Relaxed surfaces of MgNa12Zn12In4Ge16 (I-43m)

Miller indices refer to the conventional cell with roughly a = 12.5 Å. A slab's termination, or an adsorbate's site, needn't be the most stable one. Unless it was free, the lattice is the bulk crystal's, which may come from another functional.

A (211) slab (48 Ge, 12 In, 3 Mg, 36 Na and 36 Zn atoms), relaxed in r2SCAN with the first 45 atoms held:
135
Lattice="10.7919 0 0 0 17.6232 0 0 0 29.0666" pbc="T T F"
Na 3.693 2.117 12.497
Na 3.693 15.507 12.497
Zn 8.993 2.203 12.618
Zn 9.027 6.65 12.595
Zn 9.027 10.973 12.595
Zn 8.993 15.42 12.618
Na 3.552 6.461 12.704
Na 3.552 11.162 12.704
Ge 6.561 2.841 12.974
Ge 6.542 5.97 12.987
Ge 6.542 11.653 12.987
Ge 6.561 14.782 12.974
Ge 10.139 0 13.153
Na 7.149 0 13.719
Zn 1.765 8.812 13.843
Na 7.049 8.812 13.791
Ge 9.923 8.812 13.804
Zn 1.832 0 13.938
Ge 9.115 4.394 13.897
Ge 9.115 13.229 13.897
In 1.848 4.284 13.961
In 1.848 13.339 13.961
Na 0.096 6.461 15.148
Na 0.096 11.162 15.148
Ge 2.728 2.129 15.205
Na 10.646 2.117 15.212
Zn 5.362 2.162 15.186
Zn 5.396 6.609 15.162
Zn 5.396 11.014 15.162
Ge 2.728 15.495 15.205
Zn 5.362 15.462 15.186
Na 10.646 15.507 15.212
Ge 2.963 7.236 15.537
Ge 2.963 10.387 15.537
Ge 6.561 4.417 15.703
Ge 6.561 13.206 15.703
In 9.043 8.812 16.293
Mg 3.597 0 16.434
Ge 6.204 0 16.434
In 8.844 0 16.434
Zn 8.993 4.406 16.434
Ge 5.518 8.812 16.421
Zn 8.993 13.217 16.434
Na 3.693 4.467 16.569
Na 3.693 13.156 16.569
Na 0.771 5.521 7.332
Na 0.771 12.103 7.332
Na 10.455 2.251 7.694
Na 10.455 15.372 7.694
Zn 5.639 6.655 7.874
Zn 5.639 10.968 7.874
Na 3.014 0 8.132
Zn 5.027 2.24 8.119
Ge 2.657 3.118 8.092
In 8.664 4.812 8.12
In 8.664 12.812 8.12
Ge 2.657 14.505 8.092
Zn 5.027 15.383 8.119
Ge 6.219 0 8.248
Na 3.322 8.812 8.419
Ge 3.442 5.478 8.514
Ge 6.408 8.812 8.463
Ge 3.442 12.145 8.514
Ge 6.02 4.425 8.694
Ge 6.02 13.198 8.694
Zn 8.571 0 9.032
Zn 8.883 8.812 8.983
Ge 9.981 6.654 9.716
Ge 9.981 10.969 9.716
Na 7.368 2.374 10.122
Na 7.368 15.25 10.122
Zn 1.706 2.073 10.179
Zn 1.658 6.679 10.215
Zn 1.658 10.944 10.215
Zn 1.706 15.551 10.179
Na 7.222 6.634 10.313
Na 7.222 10.989 10.313
Ge 10.153 1.311 10.576
Ge 10.153 16.312 10.576
In 5.148 0 10.71
Ge 2.847 4.306 10.715
Ge 2.847 13.317 10.715
In 5.255 8.812 11.193
Mg 10.631 8.812 11.228
Ge 2.489 0 11.266
Na 10.655 4.307 11.268
Zn 5.398 4.43 11.264
Ge 2.526 8.812 11.336
Zn 5.398 13.193 11.264
Na 10.655 13.316 11.268
Zn 1.965 2.407 17.575
Zn 1.965 15.216 17.575
Zn 1.714 6.36 17.71
Na 7.079 6.532 17.657
Ge 3.22 8.812 17.717
Na 7.079 11.091 17.657
Zn 1.714 11.263 17.71
Na 0.448 0 17.811
Ge 9.974 6.366 17.757
Ge 9.974 11.257 17.757
Na 7.011 2.488 17.946
Na 7.011 15.135 17.946
Ge 10.073 2.791 18.097
Ge 10.073 14.832 18.097
Zn 5.413 0 18.894
Na 0.326 8.812 18.998
Ge 2.856 0 19.074
Zn 5.615 8.812 19.17
Ge 2.251 4.383 19.329
Ge 2.251 13.24 19.329
In 5.049 4.575 19.4
In 5.049 13.048 19.4
Ge 10.471 4.73 19.811
Ge 10.471 12.893 19.811
Zn 9.307 1.326 19.946
Zn 1.168 2.031 19.907
Zn 1.168 15.592 19.907
Zn 9.307 16.297 19.946
Zn 8.886 6.876 20.138
Zn 8.886 10.747 20.138
Ge 6.321 6.672 20.46
Ge 6.321 10.951 20.46
Ge 6.85 1.288 20.751
Na 3.377 6.917 20.813
Na 3.377 10.707 20.813
Ge 6.85 16.335 20.751
Na 3.904 2.024 21.093
Na 3.904 15.599 21.093
Na 7.903 4.111 21.369
Na 7.903 13.512 21.369
Ge 9.647 8.812 21.573
In 0.779 0 21.738
Mg 7.077 8.812 21.748
Ge 8.619 0 22.125
In 1.261 8.812 22.249

A (211) slab (48 Ge, 12 In, 3 Mg, 36 Na and 36 Zn atoms), relaxed in r2SCAN with the first 59 atoms held:
135
Lattice="10.7919 0 0 0 17.6232 0 0 0 30.0821" pbc="T T F"
Ge 6.561 2.841 11.574
Ge 6.542 5.97 11.588
Ge 6.542 11.653 11.588
Ge 6.561 14.782 11.574
Ge 10.139 0 11.754
Na 7.149 0 12.32
Zn 1.765 8.812 12.443
Na 7.049 8.812 12.391
Ge 9.923 8.812 12.405
Zn 1.832 0 12.539
Ge 9.115 4.394 12.497
Ge 9.115 13.229 12.497
In 1.848 4.284 12.561
In 1.848 13.339 12.561
Na 0.096 6.461 13.748
Na 0.096 11.162 13.748
Ge 2.728 2.129 13.806
Na 10.646 2.117 13.812
Zn 5.362 2.162 13.786
Zn 5.396 6.609 13.763
Zn 5.396 11.014 13.763
Ge 2.728 15.495 13.806
Zn 5.362 15.462 13.786
Na 10.646 15.507 13.812
Ge 2.963 7.236 14.138
Ge 2.963 10.387 14.138
Ge 6.561 4.417 14.304
Ge 6.561 13.206 14.304
In 9.043 8.812 14.894
Mg 3.597 0 15.034
Ge 6.204 0 15.034
In 8.844 0 15.034
Zn 8.993 4.406 15.034
Ge 5.518 8.812 15.021
Zn 8.993 13.217 15.034
Na 3.693 4.467 15.17
Na 3.693 13.156 15.17
Na 7.29 6.695 16.185
Na 7.29 10.928 16.185
Zn 1.832 2.162 16.282
Zn 1.799 6.609 16.306
Zn 1.799 11.014 16.306
Zn 1.832 15.462 16.282
Na 7.149 2.351 16.392
Na 7.149 15.272 16.392
Ge 10.139 2.841 16.675
Ge 10.158 5.97 16.662
Ge 10.158 11.653 16.662
Ge 10.139 14.782 16.675
Ge 2.945 8.812 16.841
Na 10.747 8.812 17.407
Ge 2.728 0 17.492
Zn 5.362 0 17.53
Na 10.646 0 17.478
Ge 1.921 4.417 17.585
In 5.446 4.528 17.648
Zn 5.43 8.812 17.626
In 5.446 13.096 17.648
Ge 1.921 13.206 17.585
In 1.263 13.033 7.183
Na 4.186 6.601 7.868
Zn 9.252 8.811 7.869
Ge 4.324 3.331 7.99
In 3.912 11.505 7.981
In 4.452 0.552 8.449
Ge 9.772 11.074 8.53
Na 7.295 2.489 8.565
Ge 9.787 6.565 8.61
Na 6.844 10.646 8.651
Na 6.833 15.812 8.706
Zn 2.13 2.291 8.922
In 7.11 7.043 9.029
Zn 1.529 15.331 8.956
Zn 1.438 10.9 9.057
Zn 1.448 6.661 9.177
Ge 9.998 16.408 9.246
Ge 10.39 1.215 9.363
Ge 2.697 8.822 9.66
Na 10.534 4.144 9.794
Ge 2.662 4.541 9.839
Na 10.29 13.444 9.84
Ge 2.046 17.605 9.807
Ge 2.64 13.315 9.915
Zn 5.325 4.431 10.021
Mg 0.019 8.844 10.008
Zn 5.138 13.181 10.199
Zn 8.983 10.978 11.087
Na 3.881 15.81 11.057
Na 3.841 2.012 11.213
Zn 9.06 6.638 11.173
Zn 8.904 2.165 11.336
Na 3.777 6.841 11.309
Na 3.702 10.823 11.324
Zn 8.886 15.464 11.306
Na 3.725 2.369 18.692
Zn 9.081 2.321 18.843
Na 3.368 6.81 18.831
Ge 10.435 13.241 18.807
Zn 8.715 15.422 18.832
Ge 6.456 6.625 18.925
Zn 9.068 6.701 18.939
Zn 8.905 10.967 18.916
Na 3.41 15.164 18.931
Ge 6.366 10.935 18.955
Na 3.371 10.985 18.959
Ge 6.282 15.38 18.969
Ge 6.685 1.521 19.145
Ge 10.493 4.472 19.072
Ge 8.826 0.15 20.056
Mg 7.328 8.782 20.053
Ge 10.123 8.845 20.191
In 2.516 0.11 20.269
Zn 2.095 4.363 20.395
Ge 4.724 4.793 20.462
Na 7.633 4.275 20.552
In 2.057 8.791 20.852
Na 5.935 13.248 21.024
Na 0.179 15.54 20.979
Zn 5.249 16.348 20.97
Zn 5.244 2.435 21.297
Zn 5.377 10.269 21.298
Na 0.221 11.47 21.282
Na 10.748 2.018 21.414
Zn 2.781 13.3 21.412
Zn 5.555 7.019 21.46
Ge 6.853 0.568 21.585
Na 0.044 6.293 21.597
Ge 2.784 2.361 21.715
Ge 2.998 6.351 21.815
Ge 3.039 15.624 21.949
Ge 3.096 10.977 21.996
Zn 8.812 8.729 22.231
Ge 6.562 8.729 22.912
Na 4.116 0.335 23.369
Na 3.839 8.632 23.749

A (110) slab (32 Ge, 8 In, 2 Mg, 24 Na and 24 Zn atoms), relaxed in r2SCAN with the first 45 atoms held:
90
Lattice="10.7919 0 0 -3.5973 10.1747 0 0 0 30.8673" pbc="T T F"
Ge 6.542 1.64 11.804
Ge -0.634 6.715 11.804
Na 3.552 1.357 12.295
Na 0.096 3.801 12.295
Zn 5.396 3.816 12.443
Zn 1.799 6.359 12.443
Zn 9.027 1.248 12.484
Na 7.29 6.238 12.529
Zn -1.832 8.927 12.484
Ge 6.326 8.946 12.517
Na 3.451 8.953 12.529
Ge 2.963 4.191 13.07
Mg 0 0 14.646
Ge 2.607 0 14.646
In 5.247 0 14.646
Na 7.049 2.444 14.646
Ge -0.869 2.458 14.646
Zn 1.765 2.496 14.646
In -1.749 4.947 14.646
Ge 5.518 5.074 14.646
Ge 2.945 6.894 14.646
Na -0.045 7.46 14.646
Zn 5.43 7.679 14.646
Ge 2.963 4.191 16.222
Zn 9.027 1.248 16.807
Zn 5.396 3.816 16.849
Na 7.29 6.238 16.762
Zn 1.799 6.359 16.849
Zn -1.832 8.927 16.807
Ge 6.326 8.946 16.774
Na 3.451 8.953 16.762
Na 3.552 1.357 16.997
Na 0.096 3.801 16.997
Ge 6.542 1.64 17.487
Ge -0.634 6.715 17.487
In 5.446 7.701 18.93
Ge 6.561 4.357 19.04
Na 3.693 5.223 18.99
Ge 1.921 7.638 19.04
Zn 5.396 0 19.051
Na 0.096 0.135 19.113
Ge 9.115 2.55 19.063
Zn -1.799 5.087 19.051
Ge -0.634 9.444 19.063
In 1.848 2.614 19.173
Ge 6.675 9.439 7.614
Ge 2.973 4.204 7.754
Na 6.95 6.207 7.818
Na 3.535 8.621 7.818
Na 3.313 1.166 7.927
Na -0.005 3.513 7.927
Zn 8.87 0.977 8.549
Zn -2.035 8.688 8.549
Ge 6.501 1.56 8.597
Zn 5.156 3.632 8.599
Zn 1.706 6.072 8.599
Ge -0.697 6.649 8.597
In 5.914 8.364 9.981
Zn 5.452 0.042 10.171
Zn -1.778 5.155 10.171
Ge 8.898 2.665 10.334
In 2.436 3.445 10.304
Ge -0.453 9.277 10.334
Na 0.568 0.803 10.428
Ge 6.68 4.391 10.352
Ge 1.914 7.762 10.352
Na 4.197 5.935 10.53
Ge 6.817 1.989 20.133
Ge -0.397 7.09 20.133
Na 7.491 6.817 21.11
Na 3.93 9.335 21.11
Zn 10.144 1.795 21.274
Zn 5.432 4.235 21.339
Zn 2.182 6.533 21.339
Zn -1.69 10.162 21.274
Ge 2.849 4.029 21.359
Na 4.551 1.189 22.077
Na -0.396 4.687 22.077
Zn 1.644 2.325 22.498
Ge 6.748 9.543 22.496
Ge 6.443 5.226 23.398
Zn 5.356 7.574 23.426
Ge 2.78 7.816 23.398
Mg 3.767 5.328 23.46
Ge 1.662 0.116 23.82
Ge -0.444 1.606 23.82
In 8.094 7.091 24.439
In 3.988 9.995 24.439
Na 7.786 2.989 24.643
Na 0.223 8.337 24.643
